Relaxed crystal structures

Cs2H6TeO6Cl2 (P21/c), relaxed in r2SCAN:
{"group": "P2_1/c", "cell": {"a": 6.281, "b": 11.193, "c": 7.924, "beta": 107.9}, "sites": [["Cs", "4e", 0.2418, 0.1301, 0.558], ["H", "4e", 0.1554, 0.6428, 0.3313], ["H", "4e", 0.2187, 0.6536, 0.6998], ["H", "4e", 0.3822, 0.0795, 0.0746], ["Te", "2a", 0, 0, 0], ["Cl", "4e", 0.377, 0.6691, 0.1873], ["O", "4e", 0.0166, 0.6404, 0.3651], ["O", "4e", 0.1735, 0.5724, 0.7212], ["O", "4e", 0.2642, 0.0675, 0.9615]]}

CsB(OH)4·2H2O (P-421c), relaxed in r2SCAN:
{"group": "P-42_1c", "cell": {"a": 6.197, "c": 8.14}, "sites": [["Cs", "2b", 0, 0, 0.5], ["B", "2a", 0, 0, 0], ["O", "8e", 0.1525, 0.1292, 0.098], ["O", "4d", 0, 0.5, 0.2441], ["H", "8e", 0.0838, 0.2572, 0.1449], ["H", "8e", 0.125, 0.5406, 0.3143]]}

CsCl·3H2O (P-6), relaxed in r2SCAN:
{"group": "P-6", "cell": {"a": 6.929, "c": 4.729}, "sites": [["Cl", "1a", 0, 0, 0], ["Cs", "1c", "1/3", "2/3", 0], ["O", "3k", 0.2888, 0.3293, 0.5], ["H", "6l", 0.2266, 0.2281, 0.3408]]}

Cs2SiB4O9 (C2), relaxed in r2SCAN:
{"group": "I2", "cell": {"a": 6.718, "b": 10.048, "c": 6.746, "beta": 88.52}, "sites": [["Cs", "2a", 0, 0.512, 0], ["Cs", "2b", 0, 0.2895, 0.5], ["Si", "2b", 0.5, 0.274, 0], ["B", "4c", 0.1694, 0.1145, 0.9425], ["B", "4c", 0.0737, 0.9734, 0.2243], ["O", "2a", 0, 0.1956, 0], ["O", "4c", 0.3417, 0.1904, 0.8748], ["O", "4c", 0.2252, 1.0254, 0.1103], ["O", "4c", 0.1153, 1.022, 0.7743], ["O", "4c", 0.1264, 0.8675, 0.3428]]}

CsB(OH)4·2H2O (C2), relaxed in r2SCAN:
{"group": "I2", "cell": {"a": 8.038, "b": 6.351, "c": 6.041, "beta": 91.24}, "sites": [["Cs", "2b", 0.5, 0, 0], ["B", "2a", 0, 1.0197, 0], ["O", "4c", 0.1206, 0.154, 0.1233], ["O", "4c", 0.0764, 0.8776, 0.8396], ["O", "4c", 0.2631, 0.0457, 0.5075], ["H", "4c", 0.148, 0.2869, 0.0523], ["H", "4c", 0.1323, 0.953, 0.7215], ["H", "4c", 0.2078, 0.0833, 0.3645], ["H", "4c", 0.3264, 0.1734, 0.5557]]}

CsB(OH)4·2H2O (Cc), relaxed in r2SCAN:
{"group": "Cc", "cell": {"a": 8.855, "b": 8.76, "c": 8.015, "beta": 90.38}, "sites": [["Cs", "4a", 0.995, 0.2534, 0.5], ["B", "4a", -0.0001, 0.2465, -0.0032], ["O", "4a", 0.1323, 0.253, 0.1102], ["O", "4a", 0.8535, 0.2507, 0.0817], ["O", "4a", 0.0041, 0.1021, 0.9011], ["O", "4a", 0.0022, 0.3852, 0.8939], ["O", "4a", 0.2579, 0.4958, 0.2503], ["O", "4a", 0.2626, 0.9934, 0.2451], ["H", "4a", 0.1668, 0.1527, 0.1475], ["H", "4a", 0.8276, 0.1525, 0.1318], ["H", "4a", 0.1033, 0.0776, 0.8555], ["H", "4a", 0.103, 0.4153, 0.8583], ["H", "4a", 0.2096, 0.4067, 0.1948], ["H", "4a", 0.3484, 0.4547, 0.3095], ["H", "4a", 0.3502, 0.0397, 0.3042], ["H", "4a", 0.3026, 0.9054, 0.1801]]}

CsB(OH)4·2H2O (P21212), no spin, relaxed in r2SCAN:
{"group": "P2_12_12", "cell": {"a": 6.321, "b": 8.028, "c": 6.138}, "sites": [["Cs", "2b", 0, 0.5, 0.7417], ["B", "2a", 0, 0, 0.7602], ["O", "4c", 0.1469, 0.0961, 0.8996], ["O", "4c", 0.8681, 0.1023, 0.6155], ["O", "4c", 0.4875, 0.2411, 0.7429], ["H", "4c", 0.0767, 0.1461, 0.0257], ["H", "4c", 0.7363, 0.1386, 0.6832], ["H", "4c", 0.3566, 0.1846, 0.7948], ["H", "4c", 0.4462, 0.3046, 0.6106]]}

Cs[B(OH)3]Cl (P3), relaxed in r2SCAN:
{"group": "P3", "cell": {"a": 6.175, "c": 4.535}, "sites": [["Cl", "1a", 0, 0, 0], ["B", "1b", "1/3", "2/3", 0.6854], ["Cs", "1c", "2/3", "1/3", 0.1941], ["O", "3d", 0.388, 0.4773, 0.6845], ["H", "3d", 0.2425, 0.3159, 0.7382]]}

CsB(OH)4 (P4/n), no spin, relaxed in r2SCAN:
{"group": "P4/n", "origin": 1, "cell": {"a": 6.247, "c": 5.602}, "sites": [["Cs", "2c", 0, 0.5, 0.3638], ["B", "2a", 0, 0, 0], ["O", "8g", 0.1945, -0.0249, 0.1477], ["H", "8g", 0.2813, 0.106, 0.1425]]}

Cs2Al[B(OH)4](OH)4 (P-4), relaxed in r2SCAN:
{"group": "P-4", "cell": {"a": 6.502, "c": 5.635}, "sites": [["Cs", "2g", 0, 0.5, 0.358], ["B", "1a", 0, 0, 0], ["Al", "1c", 0.5, 0.5, 0], ["O", "4h", 0.1871, 0.9746, 0.1464], ["O", "4h", 0.4825, 0.2746, 0.1702], ["H", "4h", 0.2727, 0.0984, 0.1482], ["H", "4h", 0.6086, 0.1913, 0.1607]]}

CsB(OH)4 (P4212), no spin, relaxed in r2SCAN:
{"group": "P42_12", "cell": {"a": 6.209, "c": 5.64}, "sites": [["Cs", "2c", 0, 0.5, 0.3715], ["B", "2a", 0, 0, 0], ["O", "8g", 0.1947, 0.9966, 0.1506], ["H", "8g", 0.2896, 0.1228, 0.1379]]}

CsB(OH)4 (P4212), relaxed in r2SCAN:
{"group": "P42_12", "cell": {"a": 6.209, "c": 5.638}, "sites": [["Cs", "2c", 0, 0.5, 0.3715], ["B", "2a", 0, 0, 0], ["O", "8g", 0.1947, 0.9966, 0.1506], ["H", "8g", 0.2896, 0.1228, 0.1379]]}

Cs2Al[B(OH)4](OH)4 (P42/n), relaxed in r2SCAN:
{"group": "P4_2/n", "origin": 1, "cell": {"a": 6.502, "c": 11.273}, "sites": [["Cs", "4e", 0, 0.5, 0.179], ["B", "2a", 0, 0, 0], ["Al", "2b", 0.5, 0.5, 0], ["O", "8g", 0.187, 0.9743, 0.0733], ["O", "8g", 0.482, 0.2742, 0.0847], ["H", "8g", 0.2728, 0.098, 0.0739], ["H", "8g", 0.6084, 0.1913, 0.0802]]}

Cs2Al[B(OH)4](OH)4 (P4/n), relaxed in r2SCAN:
{"group": "P4/n", "origin": 1, "cell": {"a": 6.39, "c": 11.629}, "sites": [["Cs", "2c", 0, 0.5, 0.1761], ["Cs", "2c", 0, 0.5, 0.7024], ["B", "2a", 0, 0, 0], ["Al", "2b", 0, 0, 0.5], ["O", "8g", 0.1921, 0.9781, 0.0703], ["O", "8g", 0.2075, 1.0494, 0.5938], ["H", "8g", 0.2757, 0.106, 0.0666], ["H", "8g", 0.3249, 0.147, 0.5849]]}
